Relaxed structures from a DFT study of these cases:
- bis(ethylcyclopentadienyl)ruthenium adsorbed on a full inhibitor layer of acetic acid (bound by AcOH + OH* → C2H3O2* + H2O; 5.7 per nm²) on wurtzite CoO(0001) with 5.7 bridging OH per nm² (a model of cobalt's native oxide)
- the reaction Ru(EtCp)2 → C14H17Ru* + H* (by C-H scission; Ru(EtCp)2 = bis(ethylcyclopentadienyl)ruthenium) at a full inhibitor layer of acetic acid (bound by AcOH + OH* → C2H3O2* + H2O; 5.7 per nm²) on wurtzite CoO(0001) with 5.7 bridging OH per nm² (a model of cobalt's native oxide)
- the reaction [C2H3O2]* + Ru(EtCp)2 → EtCp* + [C2H3O2]Ru(EtCp)* (Ru(EtCp)2 = bis(ethylcyclopentadienyl)ruthenium) at a full inhibitor layer of acetic acid (bound by AcOH + OH* → C2H3O2* + H2O; 5.7 per nm²) on wurtzite CoO(0001) with 5.7 bridging OH per nm² (a model of cobalt's native oxide)
- bis(ethylcyclopentadienyl)ruthenium adsorbed on a full inhibitor layer of acetic acid (bound by AcOH + OH* → C2H3O2* + H2O; 5.7 per nm²), less one molecule per cell, on wurtzite CoO(0001) with 5.7 bridging OH per nm² (a model of cobalt's native oxide)
- the reaction Ru(EtCp)2 → C14H17Ru* + H* (by C-H scission, and then H2O leaves to the gas; Ru(EtCp)2 = bis(ethylcyclopentadienyl)ruthenium) at a full inhibitor layer of acetic acid (bound by AcOH + OH* → C2H3O2* + H2O; 5.7 per nm²), less one molecule per cell, on wurtzite CoO(0001) with 5.7 bridging OH per nm² (a model of cobalt's native oxide)
- the reaction O-H* + Ru(EtCp)2 → O-Ru(EtCp)* + EtCpH (Ru(EtCp)2 = bis(ethylcyclopentadienyl)ruthenium) at a full inhibitor layer of acetic acid (bound by AcOH + OH* → C2H3O2* + H2O; 5.7 per nm²), less one molecule per cell, on wurtzite CoO(0001) with 5.7 bridging OH per nm² (a model of cobalt's native oxide)
- the reaction [C2H3O2]* + Ru(EtCp)2 → EtCp* + [C2H3O2]Ru(EtCp)* (Ru(EtCp)2 = bis(ethylcyclopentadienyl)ruthenium) at a full inhibitor layer of acetic acid (bound by AcOH + OH* → C2H3O2* + H2O; 5.7 per nm²), less one molecule per cell, on wurtzite CoO(0001) with 5.7 bridging OH per nm² (a model of cobalt's native oxide)

They can include metastable forms and reference structures, such as a clean host or a free molecule. Learned potentials proposed many of the starting structures, and made any amorphous part.

A slab (C28Co48H48O63Ru), relaxed in r2SCAN+rVV10 with the first 40 atoms held:
188
Lattice="12.7368 0 0 -6.3684 11.0304 0 0 0 30" pbc="T T F"
H 1.754 0.906 6
H 8.122 0.905 6.001
H 0.161 3.662 6
H 6.529 3.664 6.001
H -1.429 6.42 6.001
H 4.937 6.42 6
H -3.023 9.176 6.001
H 3.343 9.177 6.001
O 1.616 0.841 6.953
O 7.983 0.842 6.953
O 4.662 0.851 7.036
O 11.029 0.853 7.035
O 0.023 3.599 6.952
O 3.07 3.609 7.035
O 6.391 3.6 6.953
O 9.437 3.61 7.036
O -1.568 6.356 6.953
O 1.477 6.366 7.035
O 4.799 6.357 6.953
O 7.845 6.368 7.035
O -3.161 9.113 6.953
O -0.115 9.124 7.035
O 3.206 9.114 6.953
O 6.253 9.125 7.036
Co -0.131 1.685 7.573
Co 6.237 1.686 7.574
Co -1.722 4.443 7.574
Co 4.645 4.444 7.575
Co -3.314 7.199 7.574
Co 3.053 7.201 7.575
Co -4.906 9.958 7.574
Co 1.461 9.959 7.574
Co 3.227 1.888 7.74
Co 9.595 1.89 7.74
Co 1.635 4.645 7.739
Co 8.002 4.647 7.74
Co 0.044 7.403 7.741
Co 6.411 7.405 7.74
Co -1.549 10.16 7.74
Co 4.818 10.162 7.739
O -0.057 1.837 9.535
O 6.341 1.777 9.519
O -1.675 4.588 9.538
O 4.724 4.6 9.537
O -3.245 7.34 9.536
O 3.129 7.33 9.541
O -4.754 10.132 9.522
O 1.593 10.092 9.512
O 3.174 1.842 9.692
O 9.53 1.845 9.695
O 1.579 4.558 9.696
O 7.897 4.59 9.672
O -0.025 7.303 9.674
O 6.304 7.334 9.68
O -1.633 10.067 9.682
O 4.771 10.143 9.68
Co 1.531 0.929 10.212
Co 7.922 0.878 10.222
Co 6.287 3.619 10.174
Co -0.086 3.672 10.199
Co -1.672 6.418 10.224
Co 0.011 9.176 10.232
Co 3.164 9.168 10.195
Co 6.395 9.212 10.229
Co 4.769 0.895 10.303
Co 9.489 3.695 10.343
Co 1.573 6.411 10.337
Co 4.692 6.411 10.265
Co 7.919 6.439 10.314
Co -3.243 9.145 10.28
Co 11.127 0.952 10.371
Co 3.191 3.681 10.369
O 6.299 3.442 12.08
O -0.108 3.688 12.147
O 3.283 9.152 12.131
O 7.975 0.764 12.16
O 1.512 0.951 12.157
O -1.604 6.436 12.166
O 4.695 6.402 12.235
O -3.204 9.061 12.244
O 0.057 9.182 12.168
O 6.446 9.231 12.161
O 4.718 0.836 12.259
O 9.372 3.718 12.307
O 1.523 6.387 12.308
O 7.88 6.442 12.264
O 11.067 0.965 12.351
O 3.228 3.687 12.353
Co 6.388 1.676 12.826
Co -1.692 4.601 12.8
Co 6.273 7.401 12.848
Co -1.583 10.004 12.816
Co 1.686 9.991 12.848
Co 4.838 10.104 12.825
Co -4.713 10.154 12.825
Co 3.134 1.8 12.877
Co -0.034 1.89 12.902
Co 9.417 1.854 12.913
Co 1.524 4.518 12.866
Co 4.883 4.568 12.901
Co 7.724 4.59 12.902
Co -3.21 7.238 12.943
Co -0.054 7.375 12.893
Co 3.129 7.355 12.859
O 6.298 4.854 14.222
O 6.694 1.524 14.747
O -1.804 4.833 14.729
O -1.418 9.682 14.734
O 5.193 9.872 14.735
O -4.398 10.394 14.737
O 3.092 1.318 14.767
O 8.914 1.914 14.806
O 0.161 2.239 14.81
O 1.321 4.172 14.766
O -3.075 6.69 14.842
O -0.262 7.748 14.817
O 2.965 7.716 14.774
O 6.237 7.874 14.759
O 1.985 9.744 14.774
H 6.266 5.512 14.927
C 2.618 0.283 15.316
C 7.805 1.622 15.343
C -0.818 8.755 15.345
C 2.565 8.771 15.34
C 5.85 8.954 15.302
C 0.715 3.235 15.362
C -2.358 5.778 15.358
H 4.755 3.194 15.85
H 3.802 5.733 15.984
H 7.358 6.659 16.52
H 8.048 4.072 16.582
C 4.389 3.698 16.733
C 2.839 0.146 16.795
C 7.794 1.354 16.82
C 3.904 5.039 16.806
C -2.101 5.805 16.837
C -0.797 8.872 16.845
C 2.805 8.897 16.819
C 6.182 9.137 16.753
H 7.671 0.278 16.948
C 0.699 3.3 16.861
H 7.24 8.927 16.899
H 3.848 0.474 17.032
H -1.054 6.085 16.969
H 3.391 9.799 16.996
H -0.489 9.881 17.12
H 5.948 10.148 17.076
H -3.686 10.151 17.116
H 1.698 3.042 17.221
H 0.507 4.322 17.183
H 3.332 8.026 17.199
H -1.812 8.728 17.218
H 2.138 0.796 17.323
H 8.73 1.663 17.28
H 6.946 1.86 17.284
H -0.037 2.614 17.275
H -2.232 4.807 17.252
H -0.144 8.13 17.297
H 5.618 8.409 17.339
H 1.857 9.013 17.342
C 7.733 4.655 17.436
C 7.358 6.031 17.399
H -2.745 6.512 17.351
C 4.321 3.138 18.047
Ru 5.674 4.827 18.081
C 3.539 5.298 18.165
H 4.616 2.139 18.332
H 3.116 6.215 18.55
C 7.019 6.426 18.731
C 7.628 4.206 18.79
C 3.796 4.124 18.945
H 6.702 7.41 19.039
H 7.845 3.212 19.153
C 7.181 5.299 19.6
H 2.001 2.307 19.982
H 1.279 3.911 20.067
C 3.43 3.896 20.374
C 2.041 3.264 20.506
H 4.175 3.245 20.842
H 3.456 4.843 20.919
C 6.997 5.275 21.086
H 5.152 6.402 21.088
H 6.581 4.303 21.371
H 6.576 7.372 21.462
H 1.781 3.09 21.552
H 7.981 5.336 21.568
C 6.11 6.396 21.611
H 5.922 6.279 22.679

A slab (C14Co48H30O63), relaxed in r2SCAN+rVV10 with the first 40 atoms held:
155
Lattice="12.7368 0 0 -6.3684 11.0304 0 0 0 25" pbc="T T F"
H 1.754 0.906 6.001
H 8.122 0.905 6.001
H 0.161 3.662 6
H 6.529 3.664 6.001
H -1.429 6.42 6.001
H 4.937 6.42 6.001
H -3.023 9.176 6.001
H 3.343 9.177 6.001
O 1.616 0.841 6.953
O 7.983 0.842 6.953
O 4.662 0.851 7.036
O 11.029 0.853 7.035
O 0.023 3.599 6.952
O 3.07 3.609 7.035
O 6.391 3.6 6.953
O 9.437 3.61 7.036
O -1.568 6.356 6.953
O 1.477 6.366 7.035
O 4.799 6.357 6.953
O 7.845 6.368 7.035
O -3.161 9.113 6.953
O -0.115 9.124 7.035
O 3.206 9.114 6.953
O 6.253 9.125 7.036
Co -0.131 1.685 7.573
Co 6.237 1.686 7.574
Co -1.722 4.443 7.574
Co 4.645 4.444 7.574
Co -3.314 7.199 7.574
Co 3.053 7.201 7.574
Co -4.906 9.958 7.574
Co 1.461 9.959 7.574
Co 3.227 1.888 7.74
Co 9.595 1.89 7.74
Co 1.635 4.645 7.739
Co 8.002 4.647 7.74
Co 0.044 7.403 7.741
Co 6.411 7.405 7.739
Co -1.549 10.16 7.74
Co 4.818 10.162 7.739
O -0.056 1.842 9.537
O 6.342 1.777 9.52
O -1.673 4.592 9.535
O 4.724 4.608 9.536
O 3.126 7.342 9.54
O -3.239 7.357 9.531
O -4.754 10.143 9.522
O 1.596 10.093 9.514
O 3.184 1.849 9.696
O 9.54 1.846 9.695
O 1.582 4.561 9.698
O 7.897 4.584 9.668
O -0.021 7.312 9.674
O 6.291 7.351 9.677
O -1.63 10.076 9.683
O 4.77 10.146 9.681
Co 1.537 0.941 10.212
Co 7.927 0.883 10.215
Co 6.283 3.62 10.173
Co -0.086 3.678 10.201
Co -1.67 6.423 10.211
Co 0.012 9.185 10.237
Co 3.167 9.175 10.209
Co 6.398 9.228 10.235
Co 4.775 0.898 10.32
Co 9.494 3.697 10.34
Co 1.576 6.416 10.336
Co 4.683 6.418 10.265
Co 7.916 6.446 10.27
Co -3.241 9.161 10.282
Co 11.133 0.951 10.38
Co 3.196 3.688 10.377
O 6.298 3.431 12.077
O -0.103 3.699 12.15
O 3.296 9.157 12.147
O 7.996 0.769 12.152
O 1.527 0.966 12.158
O -1.605 6.433 12.152
O 4.684 6.404 12.232
O 7.868 6.442 12.209
O -3.198 9.083 12.246
O 0.051 9.191 12.175
O 6.458 9.256 12.171
O 4.727 0.832 12.28
O 9.387 3.723 12.302
O 1.535 6.397 12.304
O 11.081 0.951 12.362
O 3.242 3.702 12.362
Co 6.407 1.667 12.826
Co -1.677 4.616 12.817
Co 6.273 7.411 12.79
Co 1.691 9.998 12.842
Co -4.7 10.174 12.846
Co 3.149 1.814 12.883
Co -0.026 1.894 12.891
Co 9.435 1.858 12.912
Co 1.536 4.527 12.864
Co 4.905 4.577 12.915
Co 7.729 4.591 12.869
Co -3.22 7.246 12.881
Co -0.049 7.375 12.875
Co 3.134 7.367 12.887
Co -1.575 10.009 12.86
Co 4.85 10.099 12.873
O 6.337 4.879 14.225
O 6.734 1.552 14.742
O -1.98 4.796 14.743
O -3.315 6.612 14.745
O 6.188 7.768 14.722
O 3.041 1.386 14.784
O 8.955 1.936 14.807
O 0.085 2.281 14.803
O 1.24 4.218 14.763
H 6.35 5.673 14.776
O -0.381 7.646 14.79
O 2.889 7.704 14.799
O -1.506 9.6 14.772
O 1.902 9.73 14.769
O 5.177 9.78 14.786
O -4.456 10.464 14.763
C 2.506 0.389 15.344
C 7.835 1.691 15.345
C 0.581 3.311 15.346
C -2.765 5.613 15.299
C -0.999 8.598 15.348
C 5.799 8.819 15.317
C 2.423 8.737 15.356
C -3.08 5.357 16.748
C 2.549 0.342 16.845
C 7.791 1.581 16.843
C 0.405 3.467 16.83
C -1.192 8.516 16.838
C 6.104 8.897 16.786
H 9.357 4.314 16.862
H 7.168 8.707 16.926
C 2.508 8.819 16.855
H -2.231 8.23 17.021
H 7.253 0.672 17.115
H 0.172 4.507 17.054
H 8.873 6.021 17.104
H 3.253 9.577 17.107
H 1.562 0.617 17.224
H 3.291 1.036 17.231
H 7.223 2.425 17.239
H -0.374 2.805 17.2
H 5.839 9.87 17.189
H -3.608 10.358 17.178
H 8.792 1.574 17.267
H 1.353 3.229 17.318
H -2.176 5.501 17.342
H -0.535 7.771 17.28
H 2.795 7.863 17.284
H 5.554 8.111 17.308
H 1.555 9.153 17.264
H -1.035 9.495 17.291

A slab (C14Co48H30O63), relaxed in r2SCAN+rVV10 with the first 40 atoms held:
155
Lattice="12.7368 0 0 -6.3684 11.0304 0 0 0 25" pbc="T T F"
H 1.754 0.906 6.001
H 8.122 0.905 6.001
H 0.161 3.662 6
H 6.529 3.664 6.001
H -1.429 6.42 6.001
H 4.937 6.42 6.001
H -3.023 9.176 6.001
H 3.343 9.177 6.001
O 1.616 0.841 6.953
O 7.983 0.842 6.953
O 4.662 0.851 7.036
O 11.029 0.853 7.035
O 0.023 3.599 6.952
O 3.07 3.609 7.035
O 6.391 3.6 6.953
O 9.437 3.61 7.036
O -1.568 6.356 6.953
O 1.477 6.366 7.035
O 4.799 6.357 6.953
O 7.845 6.368 7.035
O -3.161 9.113 6.953
O -0.115 9.124 7.035
O 3.206 9.114 6.953
O 6.253 9.125 7.036
Co -0.131 1.685 7.573
Co 6.237 1.686 7.574
Co -1.722 4.443 7.574
Co 4.645 4.444 7.574
Co -3.314 7.199 7.574
Co 3.053 7.201 7.574
Co -4.906 9.958 7.574
Co 1.461 9.959 7.574
Co 3.227 1.888 7.74
Co 9.595 1.89 7.74
Co 1.635 4.645 7.739
Co 8.002 4.647 7.74
Co 0.044 7.403 7.741
Co 6.411 7.405 7.739
Co -1.549 10.16 7.74
Co 4.818 10.162 7.739
O -0.056 1.841 9.537
O 6.342 1.776 9.52
O -1.673 4.592 9.535
O 4.724 4.607 9.536
O 3.126 7.342 9.54
O -3.239 7.357 9.531
O -4.754 10.142 9.522
O 1.596 10.093 9.514
O 3.184 1.849 9.696
O 9.54 1.846 9.695
O 1.581 4.561 9.698
O 7.897 4.584 9.668
O -0.022 7.312 9.674
O 6.291 7.351 9.677
O -1.63 10.076 9.683
O 4.77 10.146 9.681
Co 1.538 0.941 10.212
Co 7.928 0.882 10.215
Co 6.283 3.62 10.173
Co -0.086 3.678 10.201
Co -1.67 6.423 10.211
Co 0.011 9.185 10.238
Co 3.166 9.175 10.209
Co 6.397 9.228 10.235
Co 4.774 0.898 10.321
Co 9.494 3.696 10.341
Co 1.576 6.416 10.335
Co 4.684 6.418 10.265
Co 7.916 6.446 10.27
Co -3.241 9.161 10.282
Co 11.133 0.951 10.38
Co 3.195 3.688 10.377
O 6.297 3.431 12.077
O -0.104 3.699 12.15
O 3.296 9.157 12.147
O 7.996 0.769 12.152
O 1.528 0.966 12.157
O -1.605 6.433 12.152
O 4.685 6.403 12.232
O 7.867 6.442 12.209
O -3.199 9.083 12.246
O 0.05 9.191 12.176
O 6.457 9.256 12.171
O 4.727 0.832 12.28
O 9.387 3.722 12.302
O 1.535 6.396 12.303
O 11.08 0.951 12.361
O 3.241 3.702 12.363
Co 6.408 1.666 12.826
Co -1.678 4.615 12.817
Co 6.273 7.411 12.791
Co 1.691 9.997 12.842
Co -4.7 10.174 12.846
Co 3.149 1.814 12.882
Co -0.026 1.894 12.89
Co 9.435 1.858 12.913
Co 1.535 4.527 12.865
Co 4.905 4.576 12.915
Co 7.729 4.59 12.869
Co -3.221 7.245 12.88
Co -0.049 7.374 12.875
Co 3.134 7.366 12.886
Co -1.576 10.009 12.862
Co 4.849 10.099 12.873
O 6.338 4.878 14.226
O 6.734 1.549 14.741
O -1.986 4.794 14.743
O -3.32 6.61 14.744
O 6.183 7.767 14.723
O 3.035 1.392 14.784
O 8.955 1.93 14.808
O 0.077 2.283 14.801
O 1.23 4.222 14.763
H 6.349 5.673 14.775
O -0.384 7.642 14.789
O 2.887 7.7 14.798
O -1.51 9.595 14.773
O 1.9 9.727 14.77
O 5.171 9.778 14.787
O -4.461 10.47 14.763
C 2.495 0.398 15.345
C 7.835 1.684 15.345
C 0.567 3.316 15.344
C -2.773 5.609 15.298
C -1.007 8.59 15.348
C 5.789 8.816 15.319
C 2.42 8.732 15.356
C 9.639 5.347 16.743
C 2.528 0.353 16.847
C 7.791 1.566 16.843
C 0.377 3.474 16.827
H 9.314 4.311 16.844
C -1.209 8.501 16.837
C 6.09 8.89 16.789
C 2.501 8.812 16.855
H 7.165 8.763 16.921
H -2.253 8.229 17.011
H 7.254 0.655 17.109
H 0.204 4.524 17.058
H 8.869 6.025 17.103
H 3.215 9.597 17.112
H 1.522 0.558 17.218
H 3.221 1.093 17.24
H 7.223 2.408 17.244
H -0.445 2.855 17.177
H 5.772 9.842 17.206
H -3.561 10.385 17.177
H 8.793 1.556 17.266
H 1.3 3.171 17.327
H -2.192 5.462 17.341
H -0.565 7.744 17.277
H 2.821 7.865 17.281
H 5.591 8.066 17.302
H 1.534 9.107 17.262
H -1.04 9.475 17.297

A slab (C28Co48H48O63Ru), relaxed in r2SCAN+rVV10 with the first 40 atoms held:
188
Lattice="12.7368 0 0 -6.3684 11.0304 0 0 0 30" pbc="T T F"
H 1.754 0.906 6
H 8.122 0.905 6.001
H 0.161 3.662 6
H 6.529 3.664 6.001
H -1.429 6.42 6.001
H 4.937 6.42 6
H -3.023 9.176 6.001
H 3.343 9.177 6.001
O 1.616 0.841 6.953
O 7.983 0.842 6.953
O 4.662 0.851 7.036
O 11.029 0.853 7.035
O 0.023 3.599 6.952
O 3.07 3.609 7.035
O 6.391 3.6 6.953
O 9.437 3.61 7.036
O -1.568 6.356 6.953
O 1.477 6.366 7.035
O 4.799 6.357 6.953
O 7.845 6.368 7.035
O -3.161 9.113 6.953
O -0.115 9.124 7.035
O 3.206 9.114 6.953
O 6.253 9.125 7.036
Co -0.131 1.685 7.573
Co 6.237 1.686 7.574
Co -1.722 4.443 7.574
Co 4.645 4.444 7.575
Co -3.314 7.199 7.574
Co 3.053 7.201 7.575
Co -4.906 9.958 7.574
Co 1.461 9.959 7.574
Co 3.227 1.888 7.74
Co 9.595 1.89 7.74
Co 1.635 4.645 7.739
Co 8.002 4.647 7.74
Co 0.044 7.403 7.741
Co 6.411 7.405 7.74
Co -1.549 10.16 7.74
Co 4.818 10.162 7.739
O -0.054 1.847 9.53
O 6.344 1.788 9.513
O -1.678 4.602 9.537
O 4.712 4.604 9.542
O -3.249 7.339 9.538
O 3.137 7.331 9.543
O -4.761 10.142 9.52
O 1.6 10.099 9.509
O 3.173 1.862 9.696
O 9.535 1.863 9.693
O 1.593 4.567 9.703
O 7.896 4.607 9.671
O -0.015 7.31 9.673
O 6.305 7.333 9.683
O -1.633 10.078 9.681
O 4.772 10.151 9.677
Co 1.533 0.94 10.209
Co 7.927 0.89 10.207
Co 6.285 3.634 10.158
Co -0.083 3.686 10.179
Co -1.666 6.432 10.223
Co 0.015 9.185 10.223
Co 3.17 9.17 10.192
Co 6.391 9.213 10.228
Co 4.77 0.91 10.293
Co 9.483 3.714 10.345
Co 1.58 6.42 10.348
Co 4.696 6.411 10.286
Co 7.917 6.446 10.341
Co -3.247 9.151 10.261
Co 11.129 0.961 10.361
Co 3.194 3.692 10.413
O 7.992 0.768 12.14
O 6.326 3.424 12.056
O -0.105 3.689 12.125
O 3.294 9.143 12.128
O 1.514 0.944 12.155
O 4.722 0.852 12.249
O -1.572 6.454 12.165
O -3.213 9.06 12.222
O 0.056 9.198 12.157
O 6.422 9.23 12.159
O 11.068 0.973 12.337
O 9.359 3.737 12.308
O 1.531 6.4 12.321
O 4.717 6.377 12.259
O 7.874 6.431 12.293
O 3.244 3.691 12.411
Co 6.404 1.667 12.813
Co -1.693 4.608 12.761
Co -1.596 10.015 12.777
Co 1.697 9.997 12.821
Co -4.726 10.136 12.807
Co 4.83 10.118 12.839
Co 3.134 1.786 12.879
Co -0.034 1.892 12.879
Co 9.424 1.872 12.892
Co 1.521 4.524 12.856
Co 4.964 4.547 12.947
Co -3.202 7.235 12.92
Co 3.157 7.349 12.864
Co -0.036 7.405 12.916
Co 6.275 7.403 12.877
Co 7.695 4.574 12.958
O 6.338 4.808 14.311
O 6.729 1.445 14.724
O -1.84 4.834 14.687
O 6.18 7.951 14.747
O -1.486 9.733 14.697
O -4.521 10.361 14.734
O 3.017 1.254 14.769
O 8.945 1.859 14.791
O 0.124 2.248 14.793
O 1.127 4.268 14.755
O -2.931 6.801 14.828
O 2.913 7.738 14.773
O -0.236 7.861 14.839
O 1.974 9.784 14.752
O 5.112 9.934 14.769
H 3.394 3.535 15.079
C 2.442 0.277 15.324
C 7.846 1.514 15.314
C 0.583 3.29 15.345
C -2.261 5.845 15.32
C -0.868 8.839 15.335
C 2.498 8.792 15.334
C 5.756 8.995 15.317
H 8.404 4.225 15.832
C 3.827 3.875 16.002
H 3.232 6.016 16.076
H 7.435 6.669 16.067
Ru 5.818 4.67 16.192
C 3.717 5.175 16.552
H 4.919 2.057 16.742
C 7.999 4.65 16.745
C 2.429 0.231 16.827
C 7.839 1.182 16.777
C 0.541 3.34 16.846
C -1.878 5.891 16.768
H -0.842 6.233 16.803
C 2.654 8.891 16.826
C -0.944 8.973 16.834
C 6.028 9.093 16.792
H 7.335 0.228 16.911
C 4.63 3.086 16.904
C 7.463 5.944 16.873
H 7.098 8.969 16.951
H 3.345 9.707 17.039
H -1.965 8.734 17.135
H -0.761 10.011 17.113
H 1.411 0.439 17.162
H 8.85 1.135 17.173
H -0.314 2.782 17.224
H 1.459 2.877 17.219
H 0.528 4.369 17.195
H -1.923 4.893 17.194
H 3.035 7.964 17.248
H 5.695 10.046 17.194
H -3.678 10.26 17.166
H 3.104 0.967 17.255
H 7.266 1.95 17.297
H -2.508 6.569 17.335
H -0.263 8.302 17.348
H 5.526 8.266 17.298
H 1.702 9.145 17.286
C 4.415 5.183 17.803
C 4.939 3.885 18.058
C 8.429 4.212 18.073
H 8.872 3.248 18.288
C 7.629 6.38 18.311
H 8.31 7.245 18.358
H 4.517 6.033 18.463
H 6.709 6.716 18.801
C 8.237 5.181 18.987
H 6.307 2.666 19.152
C 5.511 3.391 19.343
H 3.969 1.899 19.695
H 5.977 4.218 19.882
C 4.426 2.747 20.21
H -2.121 5.892 20.216
H 3.632 3.463 20.435
C 8.587 5.149 20.435
H -3.305 7.154 20.562
H 8.88 4.132 20.713
C -3.021 6.124 20.788
H 7.708 5.399 21.044
H 4.84 2.388 21.154
H -2.775 6.072 21.85

A slab (C21Co48H38O63Ru), relaxed in r2SCAN+rVV10 with the first 40 atoms held:
171
Lattice="12.7368 0 0 -6.3684 11.0304 0 0 0 30" pbc="T T F"
H 1.754 0.906 6
H 8.122 0.905 6.001
H 0.161 3.662 6
H 6.529 3.664 6.001
H -1.429 6.42 6.001
H 4.937 6.42 6
H -3.023 9.176 6.001
H 3.343 9.177 6.001
O 1.616 0.841 6.953
O 7.983 0.842 6.953
O 4.662 0.851 7.036
O 11.029 0.853 7.035
O 0.023 3.599 6.952
O 3.07 3.609 7.035
O 6.391 3.6 6.953
O 9.437 3.61 7.036
O -1.568 6.356 6.953
O 1.477 6.366 7.035
O 4.799 6.357 6.953
O 7.845 6.368 7.035
O -3.161 9.113 6.953
O -0.115 9.124 7.035
O 3.206 9.114 6.953
O 6.253 9.125 7.036
Co -0.131 1.685 7.573
Co 6.237 1.686 7.574
Co -1.722 4.443 7.574
Co 4.645 4.444 7.575
Co -3.314 7.199 7.574
Co 3.053 7.201 7.575
Co -4.906 9.958 7.574
Co 1.461 9.959 7.574
Co 3.227 1.888 7.74
Co 9.595 1.89 7.74
Co 1.635 4.645 7.739
Co 8.002 4.647 7.74
Co 0.044 7.403 7.741
Co 6.411 7.405 7.74
Co -1.549 10.16 7.74
Co 4.818 10.162 7.739
O -0.06 1.843 9.531
O 6.33 1.825 9.525
O -1.659 4.618 9.52
O 3.145 7.326 9.549
O -3.243 7.356 9.534
O -4.769 10.128 9.522
O 1.596 10.108 9.511
O 4.709 4.611 9.55
O 3.172 1.845 9.694
O 9.532 1.833 9.68
O 1.569 4.568 9.695
O 7.88 4.595 9.674
O -0.005 7.317 9.676
O 6.28 7.336 9.68
O -1.632 10.087 9.68
O 4.773 10.133 9.677
Co 1.526 0.928 10.199
Co 7.905 0.902 10.206
Co -0.093 3.678 10.195
Co 6.265 3.651 10.23
Co -1.661 6.442 10.212
Co 0.012 9.193 10.226
Co 3.163 9.168 10.191
Co 4.775 0.911 10.31
Co 9.504 3.698 10.268
Co 4.692 6.408 10.326
Co 7.908 6.457 10.291
Co -3.242 9.166 10.273
Co 6.389 9.205 10.252
Co 11.128 0.942 10.356
Co 3.177 3.687 10.374
Co 1.587 6.417 10.35
O 7.946 0.823 12.14
O 1.507 0.928 12.144
O -0.135 3.669 12.139
O 3.271 9.153 12.13
O 6.267 3.539 12.161
O 9.451 3.696 12.213
O -1.584 6.451 12.153
O 7.866 6.461 12.237
O -3.189 9.11 12.233
O 0.05 9.199 12.161
O 6.428 9.225 12.184
O 4.753 0.862 12.269
O 11.061 0.939 12.327
O 1.562 6.392 12.324
O 4.735 6.386 12.31
O 3.17 3.679 12.357
Co 3.132 1.789 12.831
Co -1.677 4.635 12.82
Co 7.83 4.584 12.8
Co -1.564 10.033 12.849
Co 1.681 10.043 12.797
Co -4.727 10.141 12.842
Co 6.389 1.745 12.884
Co -0.044 1.859 12.867
Co 9.431 1.861 12.884
Co 1.482 4.515 12.855
Co -3.205 7.272 12.871
Co -0.023 7.389 12.873
Co 3.169 7.372 12.902
Co 6.295 7.41 12.93
Co 4.82 10.095 12.855
Co 4.823 4.557 13.016
O 7.182 4.668 14.538
O 3.071 1.249 14.707
O 1.025 4.217 14.738
O -2.095 4.809 14.719
O 1.86 9.832 14.73
O 6.771 1.502 14.78
O 8.995 1.883 14.781
O 0.049 2.187 14.792
O -3.218 6.762 14.761
O -0.326 7.675 14.79
O 2.853 7.813 14.793
O 6.277 7.985 14.807
O -1.499 9.601 14.759
O 5.123 9.922 14.78
O -4.467 10.363 14.774
C 2.558 0.265 15.312
C 7.893 1.629 15.345
C 0.437 3.265 15.328
H 2.865 5.481 15.258
C -2.799 5.692 15.288
C -0.978 8.609 15.34
C 2.35 8.838 15.334
C 5.845 9.044 15.338
Ru 5.713 4.722 15.544
H 3.472 2.903 15.798
C 3.594 5.134 15.967
C 3.89 3.775 16.275
C 9.578 5.44 16.726
H 4.473 7.038 16.698
C 2.741 0.242 16.804
C 7.916 1.516 16.845
C 0.214 3.436 16.804
H 9.295 4.394 16.839
C 4.425 5.965 16.761
C -1.192 8.52 16.827
C 2.35 8.902 16.837
C 6.195 9.272 16.786
H -0.2 4.428 16.982
H 8.765 6.093 17.032
H -2.233 8.234 16.989
H 7.148 8.797 17.006
H 6.232 10.339 16.995
H 3.735 0.611 17.051
H 3.251 9.437 17.148
H 7.105 0.875 17.188
H 8.881 1.148 17.187
H -0.451 2.667 17.19
H 1.493 9.471 17.189
H -3.777 10.274 17.203
H 2.007 0.917 17.255
H 7.758 2.518 17.254
H 1.181 3.391 17.313
C 4.9 3.77 17.281
H -0.539 7.774 17.275
H 2.358 7.904 17.271
H -1.042 9.496 17.289
H -2.284 5.621 17.356
H 5.432 8.822 17.426
C 5.231 5.131 17.593
H 5.362 2.894 17.711
H 6.727 6.501 18.204
C 6.234 5.604 18.591
H 7.011 4.845 18.722
H 4.822 6.701 19.821
C 5.575 5.92 19.937
H 5.08 5.038 20.345
H 6.315 6.264 20.662
